Relaxed structures: WTeS on TiNBr

In the stack, the two sheets are strained by up to about 3% to share a cell.

The stack (Br12N12S8Te8Ti12W8), relaxed in r2SCAN+rVV10:
60
Lattice="6.7046 0 0 3.3523 11.6835 0 0 0 26.2475" pbc="T T F"
Br 3.352 1.947 6.997
Br 6.704 1.947 6.997
Br 3.352 5.842 6.996
Br 6.705 5.842 6.996
Br 3.352 9.736 6.997
Br 6.705 9.736 6.997
Ti 1.676 1.947 8.979
Ti 5.029 1.947 8.979
Ti 1.676 5.842 8.978
Ti 5.028 5.842 8.978
Ti 5.028 9.737 8.979
Ti 8.381 9.737 8.979
N 1.676 0 9.396
N 5.028 0 9.396
N 1.676 3.895 9.397
N 5.028 3.895 9.397
N 5.029 7.789 9.397
N 8.381 7.789 9.397
N 3.352 1.948 10.083
N 6.704 1.948 10.083
N 3.352 5.842 10.083
N 6.705 5.842 10.083
N 3.352 9.736 10.084
N 6.705 9.736 10.084
Ti 0 0 10.502
Ti 3.353 0 10.502
Ti 3.352 3.895 10.503
Ti 6.705 3.895 10.503
Ti 3.352 7.788 10.504
Ti 6.704 7.788 10.504
Br 1.674 0.004 12.48
Br 5.026 0.004 12.48
Br 1.675 3.89 12.483
Br 5.027 3.89 12.483
Br 5.032 7.789 12.487
Br 8.384 7.789 12.487
S 3.661 2.117 15.874
S 7.013 2.117 15.874
S 1.988 5.04 15.882
S 5.34 5.04 15.882
S 3.659 7.959 15.882
S 7.011 7.959 15.882
S 5.341 10.874 15.886
S 8.693 10.874 15.886
W 1.986 3.092 17.349
W 5.338 3.092 17.349
W 0.312 0.172 17.35
W 3.664 0.172 17.35
W 3.664 6.015 17.352
W 7.016 6.015 17.352
W 5.338 8.933 17.354
W 8.69 8.933 17.354
Te 3.662 2.117 19.241
Te 7.014 2.117 19.241
Te 1.987 5.037 19.242
Te 5.339 5.037 19.242
Te 3.662 7.958 19.243
Te 7.014 7.958 19.243
Te 5.339 10.88 19.242
Te 8.691 10.88 19.242
